Relaxed surfaces of Y2Zr3Si4 (P41212)

Miller indices refer to the conventional cell with roughly a = 7.3 Å, c = 13.5 Å. A slab's termination, or an adsorbate's site, needn't be the most stable one. Unless it was free, the lattice is the bulk crystal's, which may come from another functional.

A (110) slab (32 Si, 16 Y and 24 Zr atoms), relaxed in r2SCAN:
72
Lattice="10.3807 0 0 0 13.4904 0 0 0 24.1605" pbc="T T F"
Si 4.781 4.212 7.704
Si 9.236 4.258 7.704
Zr 0 6.745 7.709
Si 1.145 9.232 7.704
Si 5.6 9.279 7.704
Y 1.85 3.867 7.814
Y 6.946 6.241 7.75
Y 3.435 7.25 7.75
Y 8.531 9.623 7.814
Si 7.04 0.82 8.37
Si 3.34 12.67 8.37
Zr 4.527 1.65 8.668
Zr 5.854 11.84 8.668
Zr 9.615 1.747 8.796
Zr 0.766 11.743 8.796
Si 1.819 0.915 9.088
Si 8.562 12.575 9.088
Zr 7.047 3.36 9.374
Zr 3.333 10.131 9.374
Si 1.783 5.884 9.802
Si 8.598 7.607 9.802
Zr 4.487 5.113 10.234
Zr 5.894 8.378 10.234
Zr 9.637 5.072 10.295
Zr 0.744 8.418 10.295
Si 7.007 5.876 10.744
Si 3.374 7.615 10.744
Si 4.891 2.496 11.232
Si 5.49 10.994 11.232
Zr 0 0 11.292
Y 6.972 0.478 11.321
Si 9.125 2.517 11.308
Y 1.835 2.873 11.277
Y 8.546 10.617 11.277
Si 1.255 10.973 11.308
Y 3.409 13.013 11.321
Y 1.781 6.267 12.84
Y 8.599 7.223 12.84
Y 7.025 3.872 12.883
Si 3.935 4.228 12.852
Si 10.081 4.249 12.928
Zr 5.19 6.745 12.868
Si 0.299 9.241 12.928
Si 6.446 9.262 12.852
Y 3.355 9.618 12.883
Si 1.817 0.869 13.416
Si 8.564 12.621 13.416
Zr 9.678 1.633 13.927
Zr 4.447 1.673 13.865
Zr 5.934 11.817 13.865
Zr 0.703 11.858 13.927
Si 6.973 0.862 14.358
Si 3.408 12.629 14.358
Zr 1.857 3.386 14.787
Zr 8.524 10.105 14.787
Si 7.009 5.83 15.072
Si 3.372 7.66 15.072
Zr 4.424 4.998 15.364
Zr 5.956 8.492 15.364
Zr 9.717 5.095 15.492
Zr 0.664 8.396 15.492
Si 1.85 5.925 15.79
Si 8.531 7.565 15.79
Y 7.04 2.878 16.346
Y 3.34 10.612 16.346
Y 1.756 0.505 16.41
Y 8.625 12.986 16.41
Zr 5.19 0 16.452
Si 4.046 2.487 16.457
Si 9.971 2.533 16.456
Si 0.41 10.957 16.456
Si 6.335 11.003 16.457

A (110) slab with O added as an adsorbate (1 O, 32 Si, 16 Y and 24 Zr atoms), relaxed in r2SCAN with the first 36 atoms held:
73
Lattice="10.3807 0 0 0 13.4904 0 0 0 24.1605" pbc="T T F"
Si 4.781 4.212 6.454
Si 9.236 4.258 6.454
Y 6.946 6.241 6.5
Zr 0 6.745 6.459
Y 3.435 7.25 6.5
Si 1.145 9.232 6.454
Si 5.6 9.279 6.454
Y 1.85 3.867 6.564
Y 8.531 9.623 6.564
Si 7.04 0.82 7.12
Si 3.34 12.67 7.12
Zr 4.527 1.65 7.418
Zr 5.854 11.84 7.418
Zr 9.615 1.747 7.546
Zr 0.766 11.743 7.546
Si 1.819 0.915 7.838
Si 8.562 12.575 7.838
Zr 7.047 3.36 8.124
Zr 3.333 10.131 8.124
Si 1.783 5.884 8.552
Si 8.598 7.607 8.552
Zr 4.487 5.113 8.984
Zr 9.637 5.072 9.045
Zr 0.744 8.418 9.045
Zr 5.894 8.378 8.984
Si 7.007 5.876 9.494
Si 3.374 7.615 9.494
Zr 0 0 10.042
Si 4.891 2.496 9.982
Y 1.835 2.873 10.027
Y 8.546 10.617 10.027
Si 5.49 10.994 9.982
Y 6.972 0.478 10.071
Si 9.125 2.517 10.058
Si 1.255 10.973 10.058
Y 3.409 13.013 10.071
Y 7.026 3.864 11.639
Si 3.939 4.219 11.601
Y 1.786 6.268 11.596
Zr 5.19 6.747 11.619
Y 8.605 7.223 11.585
Si 6.439 9.265 11.601
Y 3.355 9.624 11.649
Si 10.088 4.246 11.681
Si 0.307 9.24 11.677
Si 1.809 0.87 12.159
Si 8.558 12.631 12.178
Zr 4.432 1.659 12.616
Zr 5.927 11.825 12.616
Zr 9.683 1.639 12.683
Zr 0.696 11.856 12.678
Si 3.378 12.569 12.976
Si 6.98 0.878 13.125
Zr 8.518 10.101 13.511
Zr 1.867 3.371 13.552
Si 7.021 5.84 13.805
Si 3.369 7.659 13.837
Zr 4.437 5.011 14.097
Zr 5.954 8.498 14.119
Zr 9.727 5.095 14.242
Zr 0.668 8.381 14.249
Si 1.861 5.912 14.547
Si 8.53 7.572 14.537
Y 1.841 0.422 15.228
Si 4.106 2.529 15.167
Si 9.987 2.522 15.212
Y 7.063 2.88 15.16
Y 3.3 10.72 15.244
Si 0.347 10.927 15.179
Si 6.398 11.001 15.175
Y 8.615 12.997 15.196
Zr 5.11 13.445 15.29
O 3.45 12.691 16.142
